Trigonal Ta6C from first principles

This crystal was derived from Hf6C (P-31m; itself a constructed crystal) by replacing Hf by Sc, then replacing Sc by Zr, then replacing Zr by Ta.

We optimised the atoms and lattice with plane-wave PBEsol in our DFT code, keeping the symmetry. For comparison we relaxed it with the hybrid HSE06 (our DFT code), the machine-learned potential MACE-MPA-0 and r2SCAN (VASP).

Computing times, on virtual CPUs of a shared AMD EPYC server
Method | k-points | One run
PBEsol (our DFT code) | 7×7×7 | 20 s on 1 CPU
r2SCAN (VASP) | 7×7×7 | not given
MS-PBEl (VASP) | 7×7×7 | not given
HSE06 (our DFT code) | 6×6×6 | 35 s on 4 CPUs
HSEsol (our DFT code) | 6×6×6 | 36 s on 4 CPUs
MACE-MPA-0 | n/a | under 1 s on 1 CPU
One run is the wall time to compute the 7-atom cell from scratch, at fixed geometry with those k-points, plus any analysis of its bands, orbitals and charges, which differs between methods.

A machine-learned potential finds that this structure, once disturbed, distorts and gains at least 107 meV per atom. The formation energy's elemental references include diamond-cubic C. HSE06 tends to make a metal's bands too wide and its moments too large, so a GGA is often nearer to measurement. The density of states is a broadened average over interpolated bands, and can be 20% or more from the value at the Fermi level itself.

The crystal is trigonal, P-31m (No. 162), with a = 5.120 Å, c = 5.044 Å. Its sites are C 1a (0, 0, 0); Ta 6k (0, 0.3357, 0.255).

Property | Method and value
Formation energy (eV/atom) | PBEsol gives −0.069, MACE-MPA-0 gives −0.081, r2SCAN gives −0.091
Volume per atom (Å³) | PBEsol gives 16.36, HSE06 gives 16.67, MACE-MPA-0 gives 16.74, r2SCAN gives 16.71
Density of states at E_F (states/eV per atom) | PBEsol gives 0.83, HSE06 gives 0.68, r2SCAN gives 0.82
Highest phonon at Γ (cm⁻¹) | PBEsol gives 722, HSE06 gives 739, MACE-MPA-0 gives 569, r2SCAN gives 703

It has no band gap in PBEsol, and the states at the Fermi level are mainly Ta d. It has none in HSE06 or HSEsol either.

At 0 K, PBEsol finds it unstable against strain.